Relaxed point defects in SrWN3 (P21/c)

Each is one defect in a periodic cell, named by the atoms that it adds and removes. Nearby atoms may have rearranged, and its site needn't be the most stable one. Unless it was free, the lattice is the bulk crystal's, which may come from another functional.

One Sr vacancy (N48Sr15W16, charge -2), loosely relaxed in r2SCAN:
79
Lattice="-6.0648 5.6285 7.0266 6.0648 5.6285 -7.0266 -8.285 5.6285 -7.7559" pbc="T T T"
N -2.838 9.622 -11.595
N -5.329 8.811 -10.61
W -3.753 9.806 -10.094
Sr -0.512 9.951 -10.076
N -3.748 11.706 -9.739
N -2.587 8.924 -8.838
Sr -5.93 7.151 -8.569
Sr -5.841 12.765 -8.635
W -2.629 7.011 -8.539
Sr 1.249 7.131 -8.281
N -5.562 9.9 -8.107
N -8.072 16.46 -7.375
N -8.12 10.887 -7.266
N -3.506 6.941 -6.993
N -3.419 12.608 -7.05
N -0.864 10.858 -6.92
N 3.533 6.941 -6.797
W -6.614 9.909 -6.664
W -6.63 15.5 -6.693
Sr -3.329 9.767 -6.502
N -6.887 8.061 -6.28
W 0.63 9.863 -6.319
N -6.852 13.604 -6.305
N 0.301 7.991 -5.938
N -5.656 5.214 -5.336
N -5.531 10.831 -5.349
Sr -9.104 12.564 -5.16
N 1.596 5.161 -4.977
W -5.801 12.707 -4.971
W -5.934 7.088 -4.922
Sr -1.942 6.932 -4.753
W 1.359 7.064 -4.609
N -8.834 9.963 -4.564
N -4.376 8.058 -4.399
N -4.321 13.733 -4.378
N -1.759 9.752 -4.251
N -1.79 4.158 -4.213
N 2.803 8.066 -3.99
N -11.343 8.817 -3.625
N -6.86 12.699 -3.539
N -6.86 7.12 -3.412
N -4.197 8.793 -3.258
N -4.202 3.2 -3.229
N 0.284 7.055 -3.186
W -9.808 9.854 -3.092
Sr -6.541 9.957 -3.038
W -2.665 4.21 -2.657
W -2.674 9.827 -2.722
Sr 0.632 9.93 -2.689
N -9.902 11.77 -2.71
Sr 0.629 4.344 -2.648
N -2.721 11.758 -2.473
N -2.684 6.127 -2.35
N -8.638 8.952 -1.885
W -8.616 7.013 -1.597
N -1.437 3.29 -1.493
N -1.49 8.955 -1.491
W -1.536 1.365 -1.23
Sr -4.797 7.142 -1.245
W -1.519 7.044 -1.122
N -11.573 9.861 -1.054
N -7.085 5.959 -1.031
N -7.151 11.609 -1.009
N -4.357 4.207 -0.711
N -4.43 9.891 -0.723
N 0.036 6.034 -0.623
N -6.992 10.859 0.118
N -2.438 7 0.391
Sr -9.412 9.746 0.519
W -5.491 9.869 0.707
Sr -2.171 9.973 1.02
Sr -2.076 3.817 1.056
N -5.745 7.986 1.075
N -4.395 5.163 2.043
Sr -7.966 6.949 2.214
W -4.675 7.05 2.394
N -3.227 8.063 3.044
N -5.774 7.034 3.795
N -6.06 5.968 6.321

One W vacancy (N48Sr16W15, charge -2), loosely relaxed in r2SCAN:
79
Lattice="-6.0648 5.6285 7.0266 6.0648 5.6285 -7.0266 -8.285 5.6285 -7.7559" pbc="T T T"
N -2.197 10.872 -14.22
N -2.638 9.806 -11.625
N -5.189 8.837 -10.694
W -3.657 9.866 -10.152
Sr -0.323 9.968 -9.988
N -3.86 11.754 -9.837
N -2.552 9.083 -8.81
Sr -5.844 7.035 -8.716
Sr -6.031 12.72 -8.584
W -2.625 7.156 -8.409
Sr 1.239 7.04 -8.315
N -5.759 9.931 -8.143
N -1.114 6.043 -7.892
N -8.337 10.802 -7.129
N -3.759 7.069 -6.995
N -3.878 12.467 -6.93
N 3.543 6.938 -6.79
N -1.082 10.805 -6.765
N -1.008 5.302 -6.745
W -6.76 9.82 -6.68
W -6.782 15.445 -6.61
Sr -3.5 9.749 -6.416
N -6.834 7.938 -6.296
W 0.444 9.823 -6.234
N -6.891 13.538 -6.237
N 0.44 7.917 -5.809
N -5.587 5.125 -5.441
N -5.81 10.738 -5.316
Sr -8.937 6.878 -5.121
W -5.64 7.039 -5.068
Sr -9.08 12.542 -5.086
W -5.666 12.68 -5.038
N 1.657 5.202 -4.873
Sr -1.773 6.928 -4.759
N -9.478 9.492 -4.628
W 1.556 7.087 -4.542
N -4.15 8.077 -4.458
N -4.118 13.733 -4.547
N -10.642 9.195 -4.255
N -1.422 4.271 -4.219
N 3.134 8.106 -4.201
N -1.462 9.731 -4.218
N -6.601 7.013 -3.584
N -6.511 12.837 -3.483
N -3.973 3.215 -3.424
N -4.042 8.868 -3.364
Sr -7.319 10.165 -3.062
N 0.623 7.145 -3.011
W -2.5 4.222 -2.806
W -2.509 9.814 -2.78
N -9.537 11.926 -2.716
Sr 0.768 4.329 -2.567
Sr 0.81 9.932 -2.626
N -2.653 11.724 -2.49
N -2.76 6.105 -2.38
N -8.425 8.631 -1.583
N -1.407 3.274 -1.537
N -1.456 8.901 -1.442
W -8.828 6.904 -1.345
Sr -5.039 7.345 -1.333
W -1.515 1.361 -1.217
W -1.69 7.013 -1.059
N -11.972 9.782 -1.132
N -7.207 5.991 -0.829
N -4.696 4.188 -0.727
N -4.597 9.956 -0.583
N -0.206 5.989 -0.461
Sr -9.527 9.783 0.299
N -2.73 7.024 0.383
Sr -2.386 4.038 0.739
Sr -2.336 9.764 0.911
W -5.595 9.915 0.879
N -5.744 7.983 1.147
N -4.467 5.134 2.007
Sr -7.867 6.933 2.176
W -4.586 7.051 2.359
N -3.089 8.085 2.949
N -5.542 7.055 3.867
N -6.089 5.97 6.434

One W vacancy (N48Sr16W15, charge -4), loosely relaxed in r2SCAN:
79
Lattice="-6.0648 5.6285 7.0266 6.0648 5.6285 -7.0266 -8.285 5.6285 -7.7559" pbc="T T T"
N -2.237 10.967 -14.077
N -2.513 9.814 -11.605
N -5.119 8.859 -10.837
W -3.627 9.858 -10.208
Sr -0.327 9.945 -10.03
N -3.877 11.734 -9.826
N -2.636 8.984 -8.831
Sr -5.934 7.19 -8.703
Sr -6.116 12.529 -8.52
W -2.691 7.058 -8.411
Sr 1.12 7.083 -8.32
N -6.174 9.855 -8.197
N -8.376 11.154 -7.137
N -3.733 6.974 -6.92
N -3.894 12.548 -6.937
N -1.046 5.217 -6.782
N -1.106 10.697 -6.749
W -6.788 15.476 -6.634
N 3.35 7.09 -6.491
Sr -3.638 9.712 -6.501
W -6.994 9.853 -6.468
N -6.551 7.873 -6.308
W 0.472 9.766 -6.243
N -6.834 13.582 -6.234
N 0.32 7.868 -5.915
N -5.506 5.024 -5.492
N -5.715 10.784 -5.383
N -8.434 9.566 -5.232
W -5.474 6.961 -5.126
W -5.625 12.689 -5.056
N 1.584 5.109 -4.973
Sr -8.945 12.513 -4.995
Sr -8.763 7.099 -4.949
Sr -1.762 6.882 -4.808
W 1.598 7.015 -4.703
N -4.032 8.11 -4.475
N -4.068 13.702 -4.503
N -1.467 4.209 -4.146
N -10.731 9.038 -4.128
N -1.502 9.871 -4.102
N 2.942 8.294 -4.035
N -6.449 6.919 -3.616
N -6.51 12.801 -3.502
N -3.994 3.189 -3.366
N -4.041 8.875 -3.353
N 0.773 7.163 -3.126
Sr -7.019 10.062 -3.104
W -2.547 4.229 -2.736
W -2.575 9.876 -2.682
N -9.636 11.832 -2.689
Sr 0.756 4.275 -2.603
Sr 0.733 9.953 -2.627
N -2.845 6.128 -2.473
N -2.716 11.789 -2.282
N -8.305 8.546 -1.674
N -1.458 3.319 -1.396
Sr -5.108 7.248 -1.366
N -1.453 8.974 -1.402
W -8.829 6.866 -1.344
N -12.073 9.814 -1.211
W -1.812 7.076 -1.13
W -1.693 1.459 -0.954
N -7.229 11.596 -0.901
N -7.274 5.874 -0.823
N -4.683 4.216 -0.742
N -4.624 9.891 -0.682
N -0.305 6.125 -0.57
N -0.175 0.489 -0.402
Sr -9.537 9.717 0.169
N -2.843 7.038 0.323
W -5.616 9.83 0.789
Sr -2.268 4.277 0.906
Sr -2.324 9.782 0.964
N -5.773 7.914 1.113
N -4.478 5.131 2.03
Sr -7.84 6.896 2.271
W -4.54 7.035 2.305
N -2.993 8.059 2.833
N -5.418 7.101 3.862

One W vacancy (N48Sr16W15, charge -6), loosely relaxed in r2SCAN:
79
Lattice="-6.0648 5.6285 7.0266 6.0648 5.6285 -7.0266 -8.285 5.6285 -7.7559" pbc="T T T"
N -2.349 11.03 -13.933
N -2.367 9.707 -11.604
N -5.049 8.887 -10.886
W -3.512 9.783 -10.229
Sr -0.253 9.991 -9.966
N -3.753 11.625 -9.793
N -2.521 8.971 -8.8
Sr -5.995 7.182 -8.664
Sr -5.998 12.602 -8.618
W -2.726 7.05 -8.426
Sr 1.086 7.06 -8.323
N -6.14 9.887 -8.188
N -8.372 11.093 -7.195
N -3.795 6.99 -6.95
N -3.834 12.58 -6.946
N 3.19 7.091 -6.68
N -1.079 10.8 -6.743
Sr -3.565 9.73 -6.507
W -6.947 9.866 -6.459
W -6.862 15.551 -6.493
N -6.652 7.887 -6.277
N -6.763 13.601 -6.283
W 0.463 9.793 -6.24
N 0.175 7.914 -6.049
N -5.52 5.066 -5.369
N -5.631 10.788 -5.402
N -8.393 9.748 -5.162
W -5.537 7.006 -5.085
W -5.586 12.697 -5.09
N 1.585 5.063 -4.999
Sr -8.902 12.429 -5.048
Sr -1.824 6.834 -4.85
Sr -8.914 7.367 -4.75
W 1.419 7.043 -4.745
N -4.052 8.121 -4.503
N -4.047 13.725 -4.523
N -1.438 4.143 -4.165
N -1.467 9.878 -4.206
N 2.793 8.023 -3.933
N -11.246 8.585 -3.555
N -6.436 7.041 -3.536
N -6.472 12.783 -3.532
N -3.978 3.192 -3.368
N -4.015 8.894 -3.374
N 0.349 7.039 -3.291
Sr -6.82 9.999 -3.08
W -2.509 9.887 -2.765
W -2.508 4.209 -2.744
N -9.735 11.928 -2.716
Sr 0.777 4.315 -2.614
Sr 0.859 9.848 -2.647
N -2.785 6.11 -2.505
N -2.697 11.781 -2.394
N -8.412 8.583 -1.8
N -1.406 9.001 -1.468
N -1.436 3.337 -1.382
W -8.769 6.89 -1.359
Sr -4.935 7.234 -1.318
W -1.642 7.069 -1.236
N -12.197 10.101 -1.076
W -1.717 1.452 -1.008
N -7.316 11.504 -0.936
N -7.161 5.99 -0.829
N -4.678 4.251 -0.737
N -4.677 9.882 -0.7
N -0.153 6.099 -0.633
N -0.265 0.514 -0.281
Sr -9.635 9.748 0.073
N -2.652 7.021 0.229
N -7.177 10.79 0.237
W -5.637 9.818 0.807
Sr -2.366 9.768 0.923
Sr -2.275 4.186 0.983
N -5.693 7.894 1.145
N -4.425 5.134 2.048
Sr -7.819 6.933 2.237
W -4.51 7.017 2.375
N -2.941 8.024 2.834
N -5.4 7.088 3.922

One W vacancy (N48Sr16W15, charge -3, atomic moments summing to 0.7 μB), loosely relaxed in r2SCAN:
79
Lattice="-6.0648 5.6285 7.0266 6.0648 5.6285 -7.0266 -8.285 5.6285 -7.7559" pbc="T T T"
N -2.237 10.9 -14.17
N -2.57 9.807 -11.61
N -5.153 8.849 -10.723
W -3.623 9.86 -10.16
Sr -0.301 9.967 -9.968
N -3.846 11.742 -9.823
N -2.553 9.065 -8.792
Sr -5.872 7.029 -8.719
Sr -6.036 12.749 -8.596
W -2.665 7.14 -8.392
Sr 1.202 7.008 -8.307
N -5.762 9.929 -8.142
N -1.168 6.029 -7.872
N -8.319 10.805 -7.19
N -3.822 7.05 -6.991
N -3.922 12.458 -6.908
N 3.483 6.93 -6.798
N -1.052 5.291 -6.721
W -6.776 9.817 -6.688
N -1.105 10.776 -6.739
W -6.818 15.456 -6.573
Sr -3.515 9.747 -6.416
N -6.827 7.928 -6.303
W 0.45 9.805 -6.239
N -6.892 13.537 -6.229
N 0.395 7.905 -5.84
N -5.597 5.117 -5.421
N -5.836 10.732 -5.318
Sr -8.948 6.962 -5.057
W -5.625 7.04 -5.084
Sr -9.091 12.469 -5.118
W -5.65 12.675 -5.053
N 1.639 5.18 -4.887
Sr -1.74 6.93 -4.748
N -9.412 9.528 -4.714
W 1.588 7.097 -4.57
N -4.084 13.737 -4.58
N -4.109 8.07 -4.489
N -1.383 4.272 -4.206
N 3.123 8.149 -4.231
N -10.626 9.184 -4.25
N -1.408 9.746 -4.21
N -6.554 7.043 -3.575
N -3.944 3.222 -3.454
N -6.451 12.848 -3.476
N -3.987 8.851 -3.387
Sr -7.427 10.153 -3.093
N 0.675 7.186 -3.025
W -2.484 4.218 -2.804
W -2.477 9.812 -2.789
Sr 0.871 9.923 -2.661
N -9.543 11.921 -2.721
Sr 0.789 4.332 -2.576
N -2.659 11.721 -2.499
N -2.764 6.103 -2.384
N -1.401 3.271 -1.525
N -8.435 8.611 -1.55
N -1.443 8.902 -1.434
W -8.846 6.89 -1.31
Sr -5.067 7.366 -1.332
W -1.544 1.358 -1.202
W -1.704 7.02 -1.063
N -12.03 9.812 -1.113
N -7.231 5.986 -0.796
N -4.714 4.187 -0.748
N -4.641 9.95 -0.587
N -0.201 6.009 -0.503
Sr -9.55 9.785 0.321
N -2.74 7.025 0.387
Sr -2.372 4.054 0.78
Sr -2.363 9.787 0.914
W -5.621 9.911 0.895
N -5.738 7.97 1.158
N -4.457 5.143 1.997
Sr -7.846 6.919 2.181
W -4.558 7.046 2.351
N -3.046 8.079 2.928
N -5.483 7.055 3.883
N -6.122 5.979 6.471

One W vacancy (N48Sr16W15, charge -5, atomic moments summing to 0.7 μB), loosely relaxed in r2SCAN:
79
Lattice="-6.0648 5.6285 7.0266 6.0648 5.6285 -7.0266 -8.285 5.6285 -7.7559" pbc="T T T"
N -2.31 11.002 -14.003
N -2.406 9.769 -11.624
N -5.063 8.875 -10.873
W -3.546 9.822 -10.24
Sr -0.267 9.977 -9.971
N -3.801 11.674 -9.828
N -2.563 8.989 -8.827
Sr -5.944 7.181 -8.675
Sr -6.042 12.623 -8.612
W -2.689 7.063 -8.432
Sr 1.129 7.052 -8.322
N -6.138 9.895 -8.175
N -8.4 11.088 -7.174
N -3.768 6.982 -6.965
N -3.885 12.55 -6.954
N -1.095 5.193 -6.773
N -1.11 10.767 -6.741
N 3.3 7.065 -6.635
Sr -3.642 9.734 -6.539
W -6.978 9.858 -6.454
W -6.842 15.524 -6.514
N -6.599 7.874 -6.3
N -6.802 13.585 -6.265
W 0.448 9.792 -6.229
N 0.256 7.889 -5.984
N -5.524 5.054 -5.379
N -5.697 10.782 -5.363
N -8.429 9.635 -5.198
W -5.51 6.995 -5.091
Sr -8.934 12.458 -5.06
W -5.613 12.693 -5.069
N 1.594 5.088 -4.978
Sr -8.825 7.191 -4.907
Sr -1.799 6.873 -4.831
W 1.46 7.019 -4.697
N -4.033 8.12 -4.509
N -4.058 13.711 -4.522
N -1.42 4.171 -4.177
N -1.421 9.868 -4.174
N 2.902 8.08 -3.995
N -11.24 8.728 -3.666
N -6.442 7.032 -3.559
N -6.482 12.813 -3.505
N -3.964 3.192 -3.381
N -3.978 8.886 -3.387
N 0.462 7.077 -3.221
Sr -6.973 10.034 -3.09
W -2.499 4.214 -2.762
W -2.497 9.877 -2.757
N -9.647 11.873 -2.72
Sr 0.781 4.293 -2.586
Sr 0.807 9.959 -2.599
N -2.793 6.11 -2.497
N -2.687 11.778 -2.377
N -8.418 8.588 -1.727
N -1.434 3.331 -1.399
W -8.811 6.887 -1.36
N -1.416 8.986 -1.44
Sr -4.995 7.253 -1.332
W -1.697 7.067 -1.19
N -12.138 10.018 -1.085
W -1.674 1.447 -1.022
N -7.26 11.561 -0.902
N -7.217 5.963 -0.818
N -4.712 4.254 -0.73
N -4.683 9.893 -0.676
N -0.195 6.113 -0.6
N -0.194 0.489 -0.359
Sr -9.613 9.748 0.139
N -2.726 7.021 0.262
W -5.644 9.828 0.823
Sr -2.362 9.778 0.918
Sr -2.28 4.169 0.981
N -5.723 7.9 1.14
N -4.448 5.123 2.052
Sr -7.834 6.916 2.224
W -4.52 7.019 2.349
N -2.964 8.039 2.83
N -5.396 7.094 3.905

One N vacancy (N47Sr16W16, charge +1), loosely relaxed in r2SCAN:
79
Lattice="-6.0648 5.6285 7.0266 6.0648 5.6285 -7.0266 -8.285 5.6285 -7.7559" pbc="T T T"
N -2.207 10.873 -14.224
N -2.585 9.772 -11.734
N -5.109 8.79 -10.716
W -3.562 9.759 -10.242
Sr -0.283 9.924 -9.97
N -3.782 11.63 -9.824
N -2.498 8.834 -8.951
W -2.645 6.904 -8.707
Sr -5.926 7.111 -8.607
Sr -5.908 12.73 -8.555
Sr 1.293 7.096 -8.111
N -5.788 9.862 -8.054
N -3.587 6.904 -7.199
N -8.269 10.863 -7.212
N -3.544 12.601 -7.123
N -1.06 5.301 -6.802
N -1.097 10.901 -6.824
N 3.661 7.102 -6.672
Sr -3.477 9.696 -6.579
W -6.773 9.844 -6.576
W -6.789 15.452 -6.589
N -6.83 7.921 -6.239
W 0.421 9.93 -6.168
N -6.889 13.545 -6.224
N 0.578 8.045 -5.662
N -5.603 5.143 -5.395
N -5.621 10.777 -5.339
Sr -9.024 6.908 -5.218
Sr -9.112 12.511 -5.243
N 1.629 5.379 -4.865
W -5.765 7.025 -4.938
W -5.844 12.652 -4.901
Sr -1.763 6.964 -4.789
N -8.746 9.731 -4.804
N -4.241 8.031 -4.415
N -4.336 13.668 -4.387
N -1.399 4.268 -4.301
W 1.591 7.238 -4.313
N -1.548 9.823 -4.307
N -6.785 7.046 -3.467
N 3.02 8.433 -3.512
N -6.922 12.596 -3.477
N -3.969 3.201 -3.36
W -9.898 9.645 -3.446
N -4.076 8.84 -3.326
N 0.426 7.15 -2.965
Sr -6.541 9.909 -2.992
W -2.456 4.223 -2.864
N -9.913 11.503 -2.895
W -2.543 9.851 -2.821
Sr 0.723 9.972 -2.55
Sr 0.816 4.364 -2.531
N -2.658 6.103 -2.432
N -2.679 11.737 -2.374
N -8.874 8.837 -2.111
W -8.688 6.948 -1.614
N -1.397 3.335 -1.549
N -1.461 8.96 -1.533
W -1.489 1.426 -1.185
W -1.495 7.033 -1.206
Sr -4.789 7.184 -1.186
N -11.935 9.777 -1.101
N -7.168 5.975 -0.959
N -7.198 11.571 -0.985
N -4.708 4.278 -0.648
N 0.005 6.014 -0.57
N -4.655 9.967 -0.559
N -2.467 7.006 0.283
Sr -9.561 9.78 0.347
Sr -2.363 4.15 0.783
Sr -2.343 9.762 0.845
W -5.622 9.972 0.931
N -5.79 8.043 1.179
N -4.499 5.249 2.057
Sr -8.01 6.948 2.201
W -4.734 7.117 2.477
N -3.19 8.086 2.955
N -5.72 7.1 3.963
N -6.068 6.007 6.452

One N vacancy (N47Sr16W16, charge +3), loosely relaxed in r2SCAN:
79
Lattice="-6.0648 5.6285 7.0266 6.0648 5.6285 -7.0266 -8.285 5.6285 -7.7559" pbc="T T T"
N -2.124 10.832 -14.085
N -4.806 8.947 -11.04
Sr -0.411 9.998 -9.959
N -3.581 11.592 -9.989
W -4.088 9.818 -9.613
N -2.622 8.925 -8.878
Sr -6.092 6.928 -8.657
Sr -6 12.802 -8.745
W -2.773 6.973 -8.491
Sr 1.117 7.106 -8.361
N -5.501 9.828 -8.294
N -8.037 10.744 -7.41
N -3.729 12.513 -7.15
N -3.777 6.956 -7.031
W -6.575 9.824 -6.755
N -1.009 10.903 -6.834
W -6.629 15.458 -6.678
N 3.263 7.028 -6.61
N -6.771 7.985 -6.335
Sr -3.288 9.72 -6.305
W 0.51 9.873 -6.338
N -6.881 13.592 -6.285
N 0.325 7.985 -5.968
N -5.574 10.746 -5.456
N -5.555 5.082 -5.372
Sr -8.966 7.117 -5.189
Sr -8.937 12.396 -5.154
N 1.57 5.119 -5.068
W -5.644 7.009 -5.069
W -5.7 12.661 -5.05
W 1.517 7.052 -4.765
Sr -1.755 6.858 -4.746
N -8.85 9.806 -4.598
N -4.142 8.003 -4.455
N -4.183 13.636 -4.468
N -1.609 4.101 -4.202
N -1.592 9.824 -4.206
N 3.005 8.09 -4.137
N -11.267 8.772 -3.693
N -6.642 7.081 -3.604
N -6.684 12.675 -3.577
N -4.121 3.154 -3.352
N -4.091 8.794 -3.35
N 0.578 7.087 -3.248
W -9.797 9.82 -3.082
Sr -6.489 9.901 -3.035
N -9.942 11.746 -2.771
W -2.612 4.149 -2.73
Sr 0.655 4.286 -2.729
W -2.592 9.805 -2.734
Sr 0.689 9.873 -2.749
N -2.674 6.066 -2.392
N -2.704 11.703 -2.336
N -8.634 8.879 -1.872
N -1.485 3.228 -1.467
W -8.732 6.978 -1.532
N -1.459 8.861 -1.5
Sr -4.843 7.143 -1.308
N -11.736 9.857 -1.163
W -1.596 6.97 -1.111
W -1.707 1.362 -0.993
N -7.209 6.046 -0.92
N -7.338 11.593 -0.923
N -4.6 4.277 -0.815
N -4.602 9.866 -0.799
N -0.041 5.977 -0.635
N -0.24 0.361 -0.355
N -7.12 10.835 0.173
N -2.579 6.919 0.376
Sr -9.431 9.673 0.553
W -5.577 9.841 0.691
Sr -2.348 9.769 0.779
Sr -2.309 4.136 0.869
N -5.624 7.946 1.129
N -4.463 5.161 1.978
W -4.423 7.06 2.312
Sr -7.754 6.929 2.358
N -2.842 8.13 2.751
N -5.273 7.141 3.874

One N vacancy (N47Sr16W16, charge -1), loosely relaxed in r2SCAN:
79
Lattice="-6.0648 5.6285 7.0266 6.0648 5.6285 -7.0266 -8.285 5.6285 -7.7559" pbc="T T T"
N -2.072 10.883 -14.277
N -2.799 9.784 -11.669
N -5.272 8.802 -10.639
W -3.719 9.795 -10.141
Sr -0.436 9.949 -10.035
N -3.824 11.665 -9.767
N -2.554 8.875 -8.93
Sr -5.894 7.1 -8.652
Sr -5.939 12.732 -8.672
W -2.624 6.954 -8.619
Sr 1.289 7.128 -8.121
N -5.626 9.846 -8.09
N -8.172 10.846 -7.249
N -3.503 6.938 -7.063
N -3.596 12.593 -7.02
N -0.901 5.294 -6.868
N -0.984 10.888 -6.878
W -6.669 9.844 -6.652
W -6.654 15.451 -6.729
N 3.713 7.067 -6.619
Sr -3.373 9.709 -6.518
N -6.835 7.947 -6.275
W 0.551 9.92 -6.288
N -6.889 13.582 -6.298
N 0.527 8.063 -5.711
N -5.536 5.132 -5.47
N -5.595 10.772 -5.351
Sr -9.107 12.523 -5.166
Sr -9.053 6.917 -5.104
W -5.736 7.015 -5.006
W -5.828 12.665 -4.97
N 1.643 5.327 -4.931
Sr -1.751 6.942 -4.779
N -8.931 9.785 -4.735
N -4.265 8.046 -4.384
N -4.347 13.673 -4.356
N -1.758 4.176 -4.277
W 1.596 7.217 -4.331
N -1.734 9.811 -4.247
N -6.782 6.987 -3.566
N -6.918 12.641 -3.564
N 2.961 8.368 -3.486
N -4.176 8.818 -3.261
W -10.012 9.699 -3.322
N -4.176 3.157 -3.233
Sr -6.656 9.92 -3.053
N 0.388 7.087 -3.016
N -9.85 11.585 -2.76
W -2.649 4.218 -2.739
W -2.642 9.848 -2.716
Sr 0.692 9.97 -2.661
Sr 0.679 4.353 -2.627
N -2.669 6.136 -2.392
N -2.691 11.758 -2.336
N -8.792 8.853 -2.027
N -1.454 3.327 -1.535
W -8.747 6.993 -1.524
N -1.452 8.954 -1.514
W -1.487 1.422 -1.158
W -1.487 7.034 -1.178
Sr -4.797 7.172 -1.205
N -11.785 9.753 -1.237
N -7.17 6.019 -0.978
N -7.132 11.598 -1.026
N -4.494 4.289 -0.725
N 0.017 5.979 -0.613
N -4.435 9.899 -0.645
N -2.411 7.003 0.342
Sr -9.407 9.77 0.405
W -5.473 9.951 0.8
Sr -2.269 4.126 0.885
Sr -2.226 9.767 0.905
N -5.775 8.062 1.154
N -4.443 5.249 2.011
Sr -8 6.943 2.232
W -4.719 7.1 2.442
N -3.211 8.078 3.003
N -5.772 7.061 3.886
N -6.038 6.001 6.398

One N vacancy (N47Sr16W16, charge +2, atomic moments summing to 0.8 μB), loosely relaxed in r2SCAN:
79
Lattice="-6.0648 5.6285 7.0266 6.0648 5.6285 -7.0266 -8.285 5.6285 -7.7559" pbc="T T T"
N -2.138 10.821 -14.092
N -4.84 8.928 -11.047
Sr -0.438 10.002 -9.954
N -3.57 11.622 -9.959
W -4.134 9.834 -9.635
N -2.632 8.915 -8.913
Sr -6.068 6.964 -8.657
Sr -6.003 12.769 -8.74
W -2.762 6.991 -8.492
Sr 1.13 7.113 -8.366
N -5.556 9.845 -8.305
N -8.129 10.797 -7.284
N -3.732 12.533 -7.119
N -3.76 6.949 -7.025
N -1.018 10.887 -6.835
W -6.589 9.835 -6.74
W -6.632 15.461 -6.685
N 3.281 7.013 -6.613
N -6.761 7.963 -6.338
Sr -3.313 9.695 -6.345
W 0.506 9.864 -6.337
N -6.873 13.601 -6.282
N 0.339 7.974 -5.966
N -5.564 10.754 -5.454
N -5.573 5.08 -5.366
Sr -8.953 7.115 -5.171
Sr -8.928 12.379 -5.155
N 1.574 5.112 -5.067
W -5.646 7.015 -5.069
W -5.685 12.665 -5.057
Sr -1.752 6.864 -4.755
W 1.522 7.044 -4.756
N -8.83 9.781 -4.573
N -4.134 8.009 -4.465
N -4.167 13.644 -4.472
N -1.6 4.096 -4.215
N -1.581 9.81 -4.222
N 3.009 8.082 -4.127
N -11.274 8.773 -3.683
N -6.636 7.09 -3.593
N -6.656 12.676 -3.575
N -4.117 3.163 -3.355
N -4.079 8.794 -3.352
N 0.574 7.08 -3.245
W -9.793 9.817 -3.068
Sr -6.484 9.908 -3.038
N -9.927 11.735 -2.772
W -2.6 4.151 -2.74
Sr 0.663 4.292 -2.717
W -2.576 9.801 -2.745
Sr 0.701 9.888 -2.735
N -2.679 6.062 -2.413
N -2.692 11.701 -2.348
N -8.628 8.898 -1.84
N -1.477 3.225 -1.471
W -8.739 6.996 -1.509
N -1.445 8.861 -1.508
Sr -4.845 7.141 -1.319
N -11.731 9.869 -1.165
W -1.59 6.963 -1.122
W -1.695 1.359 -1.001
N -7.216 6.039 -0.916
N -7.308 11.615 -0.933
N -4.605 4.275 -0.814
N -4.601 9.867 -0.798
N -0.06 5.96 -0.615
N -0.224 0.358 -0.371
N -7.114 10.847 0.167
N -2.595 6.918 0.351
Sr -9.434 9.694 0.561
W -5.581 9.841 0.691
Sr -2.349 9.75 0.775
Sr -2.302 4.134 0.869
N -5.642 7.942 1.115
N -4.466 5.153 1.979
Sr -7.767 6.916 2.33
W -4.437 7.054 2.299
N -2.851 8.109 2.734
N -5.274 7.143 3.87

One interstitial Sr atom (N48Sr17W16, charge +2), loosely relaxed in r2SCAN:
81
Lattice="-6.0648 5.6285 7.0266 6.0648 5.6285 -7.0266 -8.285 5.6285 -7.7559" pbc="T T T"
N -2.591 9.696 -11.613
N -5.139 8.782 -10.751
W -3.63 9.761 -10.164
Sr -0.391 9.861 -10.043
N -3.795 11.673 -9.885
N -2.555 8.856 -8.842
Sr -5.936 12.75 -8.752
Sr -6.109 7.142 -8.672
W -2.843 6.99 -8.395
Sr 1.066 7.073 -8.299
N -5.727 9.935 -8.144
N -1.406 5.976 -7.731
N -8.149 11.019 -7.206
N -3.467 12.583 -7.192
N -8.395 16.368 -7.154
N -3.952 7.027 -7.002
N -0.825 10.817 -7.044
N -1.31 5.199 -6.594
N 3.293 6.844 -6.558
Sr -3.376 9.863 -6.56
W -6.687 9.951 -6.649
W -6.818 15.467 -6.617
W 0.683 9.88 -6.407
N -6.976 8.042 -6.341
N -6.693 13.576 -6.253
N 0.464 7.994 -5.975
N -5.735 5.245 -5.397
N -5.483 10.82 -5.396
Sr -9.031 6.798 -5.22
Sr -8.882 12.63 -5.099
N 1.517 5.098 -4.998
W -5.889 7.17 -5.046
W -5.57 12.705 -5
Sr -3.342 5.446 -4.846
W 1.639 7.043 -4.776
N -8.585 9.984 -4.707
Sr -1.43 7.553 -4.504
N -4.081 13.879 -4.523
N -4.27 8.015 -4.411
N -1.702 10.016 -4.287
N 3.14 8.061 -4.191
N -1.456 3.963 -3.884
N -11.153 8.867 -3.83
N -6.89 7.143 -3.575
N -6.508 12.709 -3.492
N -4.017 3.273 -3.308
N -4.108 8.82 -3.315
W -9.642 9.862 -3.286
N 0.725 7.21 -3.243
Sr -6.427 10.025 -3.003
W -2.657 9.936 -2.783
N -9.909 11.679 -2.721
Sr 0.783 4.322 -2.605
Sr 0.759 9.979 -2.639
W -2.49 4.07 -2.431
N -2.625 6.07 -2.444
N -2.827 11.81 -2.366
N -8.567 8.846 -2.065
W -8.613 6.934 -1.712
N -1.517 8.887 -1.652
Sr -4.861 7.213 -1.284
N -1.334 3.186 -1.171
N -7.102 5.922 -1.125
W -1.608 7.03 -1.127
N -12.001 9.903 -1.135
W -1.73 1.316 -0.972
N -4.257 4.225 -0.765
N -4.868 9.972 -0.735
N -0.048 6.096 -0.587
Sr -9.698 9.442 -0.042
N -2.626 7.025 0.332
W -5.731 9.856 0.821
Sr -2.455 9.665 0.879
Sr -2.157 4.185 1.038
N -5.7 7.958 1.115
N -4.409 5.137 1.997
Sr -7.828 7.024 2.287
W -4.537 7.033 2.351
N -3.013 8.031 2.902
N -5.467 7.049 3.862
N -6.304 5.895 6.53
